Relaxed crystal structures

SiB3 (Cmmm), relaxed in r2SCAN:
{"group": "Cmmm", "cell": {"a": 8.403, "b": 6.099, "c": 6.336}, "sites": [["Si", "4l", 0, 0.5, 0.3098], ["Si", "4h", 0.2327, 0, 0.5], ["B", "8p", 0.1742, 0.1567, 0], ["B", "8n", 0, 0.2284, 0.1414], ["B", "8o", 0.1099, 0, 0.2227]]}

FeBeSi (P3212), relaxed in r2SCAN:
{"group": "P3_212", "cell": {"a": 4.124, "c": 5.855}, "sites": [["Fe", "3a", 0.4999, 0.5001, "2/3"], ["Si", "3a", 0.1624, 0.8376, "2/3"], ["Be", "3a", 0.8257, 0.1743, "2/3"]]}

MnSiB (Fdd2), relaxed in r2SCAN:
{"group": "Fdd2", "cell": {"a": 4.063, "b": 7.511, "c": 7.128}, "sites": [["Mn", "8a", 0, 0, 0], ["Si", "8a", 0, 0, 0.3445], ["B", "8a", 0, 0, 0.6734]]}
